Relaxed crystal structures

La2Co2AlGe (P4mm), relaxed in PBEsol:
{"group": "P4mm", "cell": {"a": 4.114, "c": 7.151}, "sites": [["Co", "2c", 0.5, 0, 0], ["Ge", "1a", 0, 0, 0.1673], ["La", "1a", 0, 0, 0.6825], ["Al", "1b", 0.5, 0.5, 0.8266], ["La", "1b", 0.5, 0.5, 0.3052]]}

AlPa2GeTe2 (P-4m2), relaxed in r2SCAN:
{"group": "P-4m2", "cell": {"a": 4.164, "c": 8.905}, "sites": [["Al", "1a", 0, 0, 0], ["Ge", "1b", 0.5, 0.5, 0], ["Pa", "2g", 0, 0.5, 0.2571], ["Te", "2g", 0, 0.5, 0.6331]]}

Nb2AlGeSb2 (Amm2), relaxed in r2SCAN:
{"group": "Amm2", "cell": {"a": 3.631, "b": 3.698, "c": 18.912}, "sites": [["Al", "2a", 0, 0, 0], ["Ge", "2b", 0.5, 0, 0.4988], ["Nb", "2a", 0, 0, 0.609], ["Nb", "2b", 0.5, 0, 0.8892], ["Sb", "2b", 0.5, 0, 0.1705], ["Sb", "2a", 0, 0, 0.3278]]}

Zr2AlGeBi2 (P-4m2), relaxed in r2SCAN:
{"group": "P-4m2", "cell": {"a": 3.931, "c": 8.805}, "sites": [["Al", "1a", 0, 0, 0], ["Ge", "1b", 0.5, 0.5, 0], ["Zr", "2g", 0, 0.5, 0.2495], ["Bi", "2g", 0, 0.5, 0.6257]]}
